Relaxed point defects in CrCoB8 (P21212)

Each is one defect in a periodic cell, named by the atoms that it adds and removes. Nearby atoms may have rearranged, and its site needn't be the most stable one. Unless it was free, the lattice is the bulk crystal's, which may come from another functional.

Cu in place of one Cr atom (B64Co8Cr7Cu, net moment 2.2 μB), relaxed in r2SCAN:
80
Lattice="4.6594 5.3525 -5.8748 4.6594 -5.3525 -5.8748 -4.6594 -5.3525 -5.8748" pbc="T T T"
B 2.985 -5.996 -15.405
B 3.45 -4.327 -15.398
B 5.789 -3.708 -13.948
B 3.952 -3.322 -13.942
B 5.356 -2.038 -13.947
B 1.201 -6.37 -12.472
B 3.036 -6.036 -12.47
B 1.612 -4.684 -12.474
B 3.447 -4.345 -12.478
Cr 2.315 -2.666 -12.504
Cr 6.99 -2.665 -12.514
B 1.207 -0.992 -12.504
B 5.837 -1.008 -12.502
B 3.032 -0.663 -12.472
B 1.156 -9.065 -11.009
B 0.681 -7.388 -11.023
Cr 0 -5.352 -10.988
B 1.133 -3.697 -11.021
B 5.781 -3.677 -11.02
B 3.942 -3.351 -11.021
B 0.728 -2.025 -11.014
B 5.363 -1.998 -11.024
B 3.538 -1.668 -11.019
Cu 0 0 -10.975
Cr 4.659 0 -10.99
B 1.196 -6.392 -9.563
B -1.622 -5.985 -9.554
B 3.033 -6.005 -9.559
B 1.622 -4.72 -9.554
B -1.196 -4.313 -9.563
B 3.448 -4.331 -9.56
B 3.032 -0.631 -9.553
B 6.287 0.631 -9.553
Co 2.326 -2.669 -9.502
Co 6.985 -2.669 -9.496
B 1.21 -1.026 -9.523
B 5.843 -1.021 -9.536
B 1.675 0.644 -9.531
B 3.476 1.021 -9.536
Co 0 -5.352 -8.168
B -1.131 -7.003 -8.072
B 1.131 -3.702 -8.072
B 5.788 -3.703 -8.074
B -0.697 -3.314 -8.073
B 3.963 -3.328 -8.07
B 0.707 -2.03 -8.067
B 5.358 -2.035 -8.067
B 3.525 -1.655 -8.077
B -1.13 -1.644 -8.073
Co 0 0 -8.08
Co 4.659 0 -8.094
B 5.794 1.655 -8.077
B 3.961 2.035 -8.067
B 5.356 3.328 -8.07
B 2.983 -6.029 -6.637
B -2.983 -4.675 -6.637
B 1.627 -4.69 -6.597
B 3.452 -4.36 -6.63
B -1.178 -4.345 -6.627
Cr -2.33 -2.687 -6.639
Cr 2.345 -2.687 -6.629
B 1.213 -1.007 -6.603
B 3.047 -0.668 -6.599
B 1.623 0.684 -6.595
B 3.458 1.018 -6.597
B 1.121 -3.685 -5.144
B -0.704 -3.354 -5.149
B 3.931 -3.327 -5.139
B 0.717 -2.002 -5.146
B -1.122 -1.676 -5.145
B 3.526 -1.655 -5.146
Cr 0 0 -5.117
B 3.979 2.036 -5.148
B 3.503 3.712 -5.134
B 1.211 -1.022 -3.685
B 1.626 0.652 -3.684
Co -2.326 -2.683 -3.621
Co 2.334 -2.684 -3.627
Co 0 0 -2.308
B -1.128 -1.649 -2.2

Cu in place of one Co atom (B64Co7Cr8Cu, net moment 1.4 μB), relaxed in r2SCAN:
80
Lattice="4.6594 5.3525 -5.8748 4.6594 -5.3525 -5.8748 -4.6594 -5.3525 -5.8748" pbc="T T T"
B 2.997 -5.998 -15.431
B 3.429 -4.312 -15.446
B 3.953 -3.299 -13.955
B 5.82 -3.72 -13.947
B 5.356 -2.054 -13.949
Cr 2.318 -8.031 -12.503
B 1.195 -6.359 -12.466
B 3.004 -6.035 -12.456
B 1.605 -4.681 -12.474
B 3.431 -4.343 -12.458
Cr 2.331 -2.678 -12.516
B 1.209 -1.005 -12.479
B 5.868 -1.009 -12.491
B 3.044 -0.678 -12.483
B 7.7 -0.678 -12.475
B 1.132 -9.039 -11.016
B 0.708 -7.355 -11.016
Cr 0 -5.352 -10.966
B 1.121 -3.68 -11.015
B 5.782 -3.677 -11.013
B 3.944 -3.353 -11.023
B 0.715 -1.998 -11.024
B 5.369 -1.998 -11.033
B 3.538 -1.67 -11.026
Cr 0 0 -10.994
Cr 4.659 0 -11.02
B 1.23 -1.04 -9.571
B 5.852 -1.019 -9.57
B 3.047 -0.64 -9.559
B 1.662 0.646 -9.557
B 6.272 0.64 -9.559
B 3.467 1.019 -9.57
B 1.205 -6.382 -9.545
B -1.625 -5.99 -9.549
B 3.037 -6 -9.55
B 1.625 -4.715 -9.549
B -1.205 -4.323 -9.545
B 3.457 -4.335 -9.548
Co 2.351 -2.685 -9.501
Co 6.97 -2.682 -9.502
B -1.125 -7.007 -8.076
Co 0 -5.352 -8.13
B 1.125 -3.698 -8.076
B 5.784 -3.697 -8.07
B -0.697 -3.299 -8.074
B 3.953 -3.323 -8.072
B 0.707 -2.053 -8.081
B 5.362 -2.034 -8.07
B 3.541 -1.652 -8.074
B -1.16 -1.633 -8.072
Cu 0 0 -8.13
Co 4.659 0 -8.12
B 5.778 1.652 -8.074
B 3.957 2.034 -8.07
B 5.366 3.323 -8.072
B -3.041 -4.674 -6.6
B 1.616 -4.675 -6.608
B -1.208 -4.344 -6.616
B 3.45 -4.348 -6.604
Cr 2.329 -2.674 -6.641
B 1.228 -1.009 -6.583
B 3.055 -0.672 -6.599
B 1.656 0.682 -6.581
B 3.464 1.006 -6.591
Cr 2.341 2.678 -6.628
B 1.122 -3.682 -5.152
B -0.709 -3.354 -5.158
B 3.944 -3.355 -5.149
B 0.715 -1.999 -5.148
B -1.123 -1.675 -5.138
B 3.539 -1.673 -5.14
Cr 0 0 -5.106
B 3.951 2.003 -5.141
B 3.527 3.686 -5.141
B 1.203 -1.017 -3.673
B 1.622 0.647 -3.675
Co -2.311 -2.671 -3.627
Co 2.309 -2.668 -3.626
B -1.124 -1.655 -2.195
Co 0 0 -2.248

Cu in place of one B atom (B63Co8Cr8Cu, net moment 0.2 μB), relaxed in r2SCAN:
80
Lattice="4.6594 5.3525 -5.8748 4.6594 -5.3525 -5.8748 -4.6594 -5.3525 -5.8748" pbc="T T T"
B 3.029 -6.009 -15.425
B 3.428 -4.344 -15.419
Co 4.62 -5.397 -13.998
B 5.862 -3.833 -13.952
B 3.837 -3.401 -13.959
Cu 5.356 -2.033 -13.967
Cr 2.32 -8.031 -12.499
B 1.2 -6.359 -12.479
B 3.036 -6.042 -12.48
B 1.591 -4.676 -12.473
B 3.415 -4.364 -12.489
Cr 2.302 -2.678 -12.497
B 1.204 -0.993 -12.475
B 3.045 -0.68 -12.484
B 7.733 -0.68 -12.456
B 5.951 -0.95 -12.389
B 1.128 -9.029 -11.012
B 0.713 -7.349 -11.007
Cr 0.002 -5.351 -10.977
B 1.111 -3.669 -11.018
B 5.78 -3.683 -11.023
B 3.946 -3.357 -11.041
B 0.726 -1.988 -11.009
B 5.37 -2.004 -11.045
B 3.54 -1.675 -11.025
Cr 0.01 0.009 -10.965
Cr 4.666 -0.003 -10.993
B 1.283 -6.318 -9.646
B -1.63 -5.995 -9.555
B 3.059 -5.992 -9.563
B 1.618 -4.675 -9.559
B -1.22 -4.327 -9.561
B 3.471 -4.32 -9.558
B 5.854 -1.023 -9.55
B 3.045 -0.654 -9.558
B 6.268 0.641 -9.559
B 1.65 0.652 -9.555
B 3.475 1.003 -9.558
Co 2.335 -2.672 -9.495
Co 6.973 -2.675 -9.515
B 1.213 -1.017 -9.542
B -1.208 -7.013 -8.082
Co 4.647 -5.354 -8.129
Co -0.064 -5.246 -8.135
B 1.125 -3.682 -8.073
B 5.785 -3.7 -8.071
B -0.719 -3.318 -8.075
B 3.962 -3.323 -8.066
B 0.712 -2.017 -8.071
B 5.361 -2.036 -8.069
B -1.146 -1.674 -8.074
B 3.539 -1.658 -8.073
Co 4.66 0.002 -8.135
B 5.761 1.665 -8.069
B 3.951 2.043 -8.066
B 5.361 3.332 -8.065
B -3.048 -4.67 -6.593
B 1.604 -4.648 -6.589
B -1.218 -4.353 -6.606
B 3.46 -4.345 -6.595
Cr 2.338 -2.675 -6.635
B 1.218 -1.001 -6.606
B 3.049 -0.687 -6.597
B 1.642 0.677 -6.579
B 3.466 0.987 -6.601
Cr 2.412 2.662 -6.542
B -0.713 -3.355 -5.162
B 0.727 -1.991 -5.16
B -1.101 -1.67 -5.161
B 1.108 -3.67 -5.14
B 3.944 -3.355 -5.135
B 3.537 -1.673 -5.142
Cr 0.002 0.002 -5.134
B 3.967 2.001 -5.136
B 3.557 3.689 -5.128
Co -2.22 -2.688 -3.724
B 1.193 -1.015 -3.678
B 1.61 0.646 -3.682
Co 2.281 -2.684 -3.621
B -1.161 -1.657 -2.197
